Relaxed structures from a DFT study of these cases:
- the sublimation Rh4F20(s) → Rh4F20(g); molecular crystal, 2 formula units per primitive cell
- the sublimation 1/4 Rh4F20(s) → RhF5(g); molecular crystal, 2 formula units per primitive cell
- gaseous Rh4F20 in the saturated vapor over solid Rh4F20; molecular crystal, 2 formula units per primitive cell
- gaseous RhF5 in the saturated vapor over solid Rh4F20; molecular crystal, 2 formula units per primitive cell
- gaseous RhF5, the monomer of Rh4F20; 2 formula units per primitive cell

They can include metastable forms, forms that only their symmetry keeps from distorting, and reference structures, such as a clean host or a free molecule. Many lattices were held, and may come from another functional.

The crystal (Rh4F20, net moment 16 μB), relaxed in rev-vdW-DF2 with the lattice free:
{"group": "P2_1/c", "cell": {"a": 5.499, "b": 9.839, "c": 12.265, "beta": 100.6}, "sites": [["F", "4e", 0.0183, 0.6502, 0.746], ["F", "4e", 0.0654, 0.5754, 0.1477], ["F", "4e", 0.1048, 0.0887, 0.1628], ["F", "4e", 0.2291, 0.1694, 0.5461], ["F", "4e", 0.2292, 0.6797, 0.5448], ["F", "4e", 0.3034, 0.5849, 0.9483], ["F", "4e", 0.3141, 0.094, 0.9552], ["F", "4e", 0.3939, 0.1703, 0.3526], ["F", "4e", 0.406, 0.6692, 0.3568], ["F", "4e", 0.4813, 0.5664, 0.7596], ["Rh", "4e", 0.1977, 0.0029, 0.2983], ["Rh", "4e", 0.4979, 0.2466, 0.0045]]}

A free molecule (20 F and 4 Rh atoms, net moment 8 μB), relaxed in rev-vdW-DF2:
24
pbc="F F F"
F -1.82 1.606 -0.163
F -2.328 2.124 -2.728
F 0.177 1.393 -3.232
F -0.362 3.378 -1.524
F -2.288 -3.256 0.334
F -3.272 -0.83 -0.092
F -2.911 -2.524 -2.114
F -0.341 -2.632 -1.365
F 2.288 3.256 -0.334
F 3.272 0.83 0.092
F 2.911 2.524 2.114
F 0.341 2.632 1.365
F 1.82 -1.606 0.163
F 2.328 -2.124 2.728
F -0.177 -1.393 3.232
F 0.362 -3.378 1.524
F -1.446 -0.302 -2.005
F 0.743 0.971 -0.687
F -0.743 -0.971 0.687
F 1.446 0.302 2.005
Rh -0.858 1.61 -1.73
Rh -1.874 -1.821 -0.756
Rh 1.874 1.821 0.756
Rh 0.858 -1.61 1.73

A free molecule (5 F and 1 Rh atoms, net moment 2 μB), relaxed in rev-vdW-DF2:
6
pbc="F F F"
F -0.165 -1.235 1.417
F 0.7 1.233 1.245
F -0.432 1.466 -1.107
F 1.366 -0.528 -0.71
F -1.296 -1.002 -0.936
Rh -0.173 0.067 0.09
